Relaxed structures: P63/mmc V2AlC(0001) on P63mc MoN(10-11)

12 cells of V2AlC(0001) on 2 of MoN(10-11), with [11-20] along [1-210]; the film is strained by +0.4% and −0.4% in the plane and +0.0% along its normal. The learned potential PET-MAD placed the film on the substrate, for up to three pairs of terminations. DFT then relaxed up to 6 Å on each side of the interface, with the rest of the substrate held and the rest of the film rigid, and the same atoms of each slab alone.

The interface (24 Al, 24 C, 64 Mo, 64 N and 48 V atoms), relaxed in r2SCAN+rVV10:
224
Lattice="5.7333 0 0 0 15.0239 0 0 0 40.32" pbc="T T F"
N 1.433 6.749 6.987
N 4.295 6.746 6.99
N 1.428 14.258 6.99
N 4.3 14.261 6.987
Mo 1.426 1.411 7.42
Mo 4.306 1.41 7.424
Mo 0 5.321 7.432
Mo 2.861 5.331 7.419
Mo 1.439 8.922 7.424
Mo 4.292 8.923 7.42
Mo 2.867 12.833 7.432
Mo 5.727 12.843 7.419
N 1.435 3.567 7.484
N 4.299 3.567 7.483
N 1.432 11.079 7.483
N 4.301 11.079 7.484
N 0.003 0.843 8.873
N 2.862 0.864 8.854
Mo 2.872 2.974 8.933
Mo 5.729 2.968 8.927
N 2.869 8.354 8.873
N 5.729 8.376 8.854
Mo 0.005 10.486 8.933
Mo 2.862 10.48 8.927
Mo 1.398 6.71 9.102
Mo 4.336 6.71 9.103
Mo 1.469 14.222 9.103
Mo 4.265 14.222 9.102
N 2.867 5.147 9.439
N 0 12.659 9.439
N 5.732 5.105 9.494
N 2.866 12.617 9.494
N 4.297 2.624 10.62
N 1.429 2.665 10.61
N 1.431 10.136 10.62
N 4.296 10.177 10.61
Mo 0.034 1.072 11.085
Mo 2.814 1.056 11.066
Mo 1.511 4.782 11.1
Mo 4.218 4.765 11.098
Mo 2.901 8.584 11.085
Mo 5.681 8.568 11.066
Mo 1.351 12.277 11.098
Mo 4.378 12.294 11.1
N 4.296 6.913 11.292
N 1.433 6.95 11.285
N 1.429 14.425 11.292
N 4.3 14.462 11.285
N 0 4.23 12.511
N 2.867 11.742 12.511
N 2.867 4.096 12.627
N 0 11.607 12.627
Mo 2.867 6.264 12.744
Mo 0 13.776 12.744
Mo 1.318 2.552 12.794
Mo 4.416 2.552 12.794
Mo 1.549 10.064 12.794
Mo 4.184 10.064 12.794
Mo 0 6.326 12.868
Mo 2.867 13.838 12.868
N 2.867 1.019 13.13
N 0 8.531 13.13
N 0 0.886 13.248
N 2.867 8.399 13.248
N 1.432 5.869 14.372
N 4.301 5.869 14.372
N 1.435 13.381 14.372
N 4.299 13.381 14.372
Mo 0 4.211 14.731
Mo 2.867 11.723 14.731
Mo 1.549 0.526 14.758
Mo 4.184 0.526 14.758
Mo 2.867 4.326 14.808
Mo 1.318 8.038 14.758
Mo 4.416 8.038 14.758
Mo 0 11.838 14.808
N 1.432 2.661 14.994
N 4.301 2.661 14.994
N 1.435 10.173 14.994
N 4.299 10.173 14.994
N 2.85 7.47 16.275
N 0.015 14.982 16.276
N 5.716 7.372 16.354
N 2.886 14.884 16.354
Mo 2.845 2.029 16.476
Mo 0.045 2.057 16.518
Mo 1.501 5.798 16.494
Mo 4.159 5.809 16.505
Mo 0.026 9.542 16.476
Mo 2.822 9.569 16.517
Mo 1.367 13.309 16.492
Mo 4.443 13.321 16.507
N 5.694 4.256 16.863
N 2.908 11.768 16.862
N 2.824 4.168 16.96
N 0.045 11.68 16.96
N 4.303 1.678 18.045
N 4.297 9.186 18.043
N 1.431 1.641 18.07
N 1.436 9.156 18.071
Mo 0.003 0.049 18.484
Mo 2.952 0.1 18.533
Mo 1.289 3.812 18.503
Mo 4.342 3.804 18.498
Mo 2.857 7.561 18.485
Mo 5.656 7.612 18.533
Mo 1.578 11.324 18.503
Mo 4.259 11.315 18.498
N 1.374 5.99 18.685
N 4.255 5.97 18.682
N 1.494 13.505 18.684
N 4.346 13.479 18.682
N 2.786 3.293 20.039
N 0.082 10.805 20.04
N 5.665 3.259 20.12
Mo 2.825 5.334 20.143
N 2.935 10.77 20.119
Mo 0.045 12.846 20.143
Mo 1.611 1.589 20.227
Mo 4.454 1.577 20.234
Mo 5.687 5.349 20.152
Mo 1.256 9.1 20.227
Mo 4.15 9.09 20.232
Mo 2.913 12.861 20.152
N 2.788 7.504 20.705
N 5.646 7.486 20.738
N 0.079 15.015 20.704
N 2.956 14.999 20.738
V 2.175 3.539 22.202
V 5.044 3.555 22.207
V 0.692 11.052 22.202
V 3.558 11.067 22.207
V 3.613 6.149 22.337
V 4.988 13.661 22.336
V 0.546 1.027 22.424
V 3.409 1.042 22.428
V 0.758 6.154 22.365
V 2.322 8.539 22.424
V 5.192 8.554 22.428
V 2.11 13.667 22.365
C 0.682 2.771 23.411
C 3.55 2.777 23.417
C 2.194 5.256 23.43
C 5.061 5.258 23.429
C 2.186 10.283 23.41
C 5.051 10.289 23.417
C 0.674 12.768 23.431
C 3.54 12.77 23.429
C 4.903 0.248 23.558
C 2.035 0.251 23.564
C 0.832 7.763 23.564
C 3.698 7.761 23.558
V 0.744 4.422 24.543
V 3.608 4.427 24.54
V 2.124 11.934 24.543
V 4.992 11.939 24.539
V 2.084 1.965 24.586
V 4.951 1.966 24.583
V 2.229 6.906 24.639
V 5.092 6.904 24.637
V 0.784 9.478 24.586
V 3.65 9.478 24.583
V 0.639 14.417 24.639
V 3.509 14.416 24.637
Al 0.717 1.082 26.744
Al 3.584 1.082 26.744
Al 2.15 3.586 26.744
Al 5.017 3.586 26.744
Al 0.717 6.09 26.744
Al 3.584 6.09 26.744
Al 2.15 8.594 26.744
Al 5.017 8.594 26.744
Al 0.717 11.098 26.744
Al 3.584 11.098 26.744
Al 2.15 13.602 26.744
Al 5.017 13.602 26.744
V 2.151 1.923 28.892
V 5.017 1.923 28.892
V 0.717 4.427 28.892
V 3.584 4.427 28.892
V 2.151 6.931 28.892
V 5.017 6.931 28.892
V 0.717 9.435 28.892
V 3.584 9.435 28.892
V 2.151 11.938 28.892
V 5.017 11.938 28.892
V 0.717 14.443 28.892
V 3.584 14.443 28.892
C 2.15 0.255 30.025
C 5.017 0.255 30.025
C 0.717 2.759 30.025
C 3.584 2.759 30.025
C 2.15 5.263 30.025
C 5.017 5.263 30.025
C 0.717 7.767 30.025
C 3.584 7.767 30.025
C 2.15 10.271 30.025
C 5.017 10.271 30.025
C 0.717 12.775 30.025
C 3.584 12.775 30.025
V 0.718 1.089 31.149
V 3.584 1.089 31.149
V 2.151 3.593 31.149
V 5.018 3.593 31.149
V 0.718 6.097 31.149
V 3.584 6.097 31.149
V 2.151 8.601 31.149
V 5.018 8.601 31.149
V 0.718 11.105 31.149
V 3.584 11.105 31.149
V 2.151 13.609 31.149
V 5.018 13.609 31.149
Al 2.152 1.928 33.353
Al 5.018 1.928 33.353
Al 0.718 4.432 33.353
Al 3.585 4.432 33.353
Al 2.152 6.936 33.353
Al 5.018 6.936 33.353
Al 0.718 9.44 33.353
Al 3.585 9.44 33.353
Al 2.152 11.944 33.353
Al 5.018 11.944 33.353
Al 0.718 14.448 33.353
Al 3.585 14.448 33.353

The strained slab of P63/mmc V2AlC(0001) alone (24 Al, 24 C and 48 V atoms), relaxed in r2SCAN+rVV10:
96
Lattice="5.7333 0 0 0 15.0239 0 0 0 24" pbc="T T F"
V 0.713 1.081 6.513
V 3.58 1.081 6.513
V 2.147 3.585 6.513
V 5.013 3.585 6.513
V 0.713 6.089 6.513
V 3.58 6.089 6.513
V 2.147 8.593 6.513
V 5.013 8.593 6.513
V 0.713 11.097 6.513
V 3.58 11.097 6.513
V 2.147 13.601 6.513
V 5.013 13.601 6.513
C 2.147 0.245 7.555
C 5.013 0.245 7.555
C 0.713 2.749 7.555
C 3.58 2.749 7.555
C 2.147 5.253 7.555
C 5.013 5.253 7.555
C 0.713 7.757 7.555
C 3.58 7.757 7.555
C 2.147 10.261 7.555
C 5.013 10.261 7.555
C 0.713 12.765 7.555
C 3.58 12.765 7.555
V 2.147 1.914 8.706
V 5.013 1.914 8.706
V 0.713 4.418 8.706
V 3.58 4.418 8.706
V 2.147 6.922 8.706
V 5.013 6.922 8.706
V 0.713 9.426 8.706
V 3.58 9.426 8.706
V 2.147 11.93 8.706
V 5.013 11.93 8.706
V 0.713 14.434 8.706
V 3.58 14.434 8.706
Al 0.714 1.071 10.873
Al 3.58 1.071 10.873
Al 2.147 3.575 10.873
Al 5.014 3.575 10.873
Al 0.714 6.079 10.873
Al 3.58 6.079 10.873
Al 2.147 8.583 10.873
Al 5.014 8.583 10.873
Al 0.714 11.087 10.873
Al 3.58 11.087 10.873
Al 2.147 13.591 10.873
Al 5.014 13.591 10.873
V 2.147 1.912 13.021
V 5.014 1.912 13.021
V 0.714 4.416 13.021
V 3.581 4.416 13.021
V 2.147 6.92 13.021
V 5.014 6.92 13.021
V 0.714 9.424 13.021
V 3.581 9.424 13.021
V 2.147 11.928 13.021
V 5.014 11.928 13.021
V 0.714 14.431 13.021
V 3.581 14.431 13.021
C 2.147 0.244 14.154
C 5.014 0.244 14.154
C 0.714 2.748 14.154
C 3.58 2.748 14.154
C 2.147 5.252 14.154
C 5.014 5.252 14.154
C 0.714 7.756 14.154
C 3.58 7.756 14.154
C 2.147 10.26 14.154
C 5.014 10.26 14.154
C 0.714 12.764 14.154
C 3.58 12.764 14.154
V 0.714 1.078 15.277
V 3.581 1.078 15.277
V 2.148 3.582 15.277
V 5.014 3.582 15.277
V 0.714 6.086 15.277
V 3.581 6.086 15.277
V 2.148 8.59 15.277
V 5.014 8.59 15.277
V 0.714 11.094 15.277
V 3.581 11.094 15.277
V 2.148 13.598 15.277
V 5.014 13.598 15.277
Al 2.148 1.917 17.482
Al 5.015 1.917 17.482
Al 0.715 4.421 17.482
Al 3.582 4.421 17.482
Al 2.148 6.925 17.482
Al 5.015 6.925 17.482
Al 0.715 9.429 17.482
Al 3.582 9.429 17.482
Al 2.148 11.933 17.482
Al 5.015 11.933 17.482
Al 0.715 14.437 17.482
Al 3.582 14.437 17.482
